Relaxed structures: ZnS0.5Te0.5/Zn0.9375Mg0.0625S0.3125Se0.6875 on GaAs(001)

Each layer is strained to the substrate's lattice, and an alloy is one quasirandom cell.

A superlattice of the two layers (MgS23Se15Te10Zn47), relaxed in r2SCAN:
96
Lattice="7.9917 0 0 0 7.9917 0 0 0 33.8462" pbc="T T T"
Zn 7.859 3.908 0.744
Zn 3.983 0.025 0.834
Zn 0.005 0.105 0.827
Zn 4.13 3.995 0.751
S 6.005 0.044 2.118
S 1.981 0.061 2.154
Te 1.988 3.975 2.225
S 6.007 3.964 2.165
Zn 6.1 6.019 3.382
Zn 6.005 1.977 3.51
Zn 1.854 6.197 3.565
Zn 2.01 1.838 3.704
S 4.066 1.921 4.916
S 7.941 1.95 4.9
S 7.921 6.071 4.891
Te 4.038 6.048 4.973
Zn 7.973 4.017 6.112
Zn 7.854 0.02 6.296
Zn 4.012 3.795 6.294
Zn 4.183 0.178 6.493
Te 1.943 3.921 7.85
Te 1.964 0.041 7.873
S 6.074 0.081 7.858
Te 6.048 3.966 7.872
Zn 6.012 6.196 9.243
Zn 6.145 1.848 9.422
Zn 2.025 5.966 9.424
Zn 1.799 1.979 9.605
Te 4.031 1.944 10.978
S 7.91 1.914 10.99
Te 4.073 6.047 10.996
Te 7.949 6.028 10.974
Zn 7.804 3.808 12.352
Zn 7.969 0.133 12.557
Zn 4.206 3.983 12.556
Zn 3.986 0.013 12.734
S 1.927 0.063 13.94
S 6.075 3.926 13.944
Te 1.945 3.954 13.855
S 6.046 0.035 13.964
Zn 6.169 5.97 15.184
Zn 6.02 1.979 15.344
Zn 1.806 6.133 15.266
Zn 1.978 1.889 15.432
Te 4.005 5.99 16.644
S 4.01 1.981 16.662
S 7.977 1.98 16.711
S 7.969 5.993 16.711
Zn 0.049 3.972 18.034
Zn 7.969 7.989 18.003
Zn 4.022 0.143 18.094
Zn 3.921 3.832 18.107
Se 1.983 0.021 19.445
S 1.976 3.937 19.441
Se 5.995 3.938 19.449
Se 6.012 0.033 19.487
Zn 2.051 5.916 20.755
Zn 5.916 5.972 20.813
Zn 1.971 2.034 20.867
Zn 6.016 1.993 20.95
Se 0.001 5.985 22.132
S 3.974 5.983 22.134
S 0.021 1.994 22.217
S 3.973 1.99 22.174
Zn 4 4.003 23.435
Zn 0.051 0.025 23.529
Zn 7.98 3.96 23.509
Zn 3.953 7.968 23.467
S 2.016 7.934 24.832
Se 5.983 0.013 24.907
Se 2.014 4.043 24.862
Se 5.974 3.997 24.911
Mg 1.999 1.923 26.261
Zn 5.998 6 26.344
Zn 2.004 6.058 26.255
Zn 5.982 2.014 26.362
Se 0.034 5.999 27.746
Se 3.97 6.001 27.742
Se 4.01 2.022 27.798
Se 7.968 2.018 27.804
Zn 3.984 0.006 29.166
Zn 0.072 4.023 29.241
Zn 3.929 4.021 29.222
Zn 0.011 7.989 29.188
Se 2.012 0.018 30.614
Se 5.981 -0.001 30.567
S 2.014 4.013 30.614
Se 5.982 4.012 30.592
Zn 5.973 1.983 31.99
Zn 2.021 2.078 31.992
Zn 2.07 5.951 31.98
Zn 5.924 6.022 31.996
S 4.009 1.997 33.314
S 7.978 1.993 33.255
S 4.006 6.019 33.348
Se 7.986 6.017 33.324
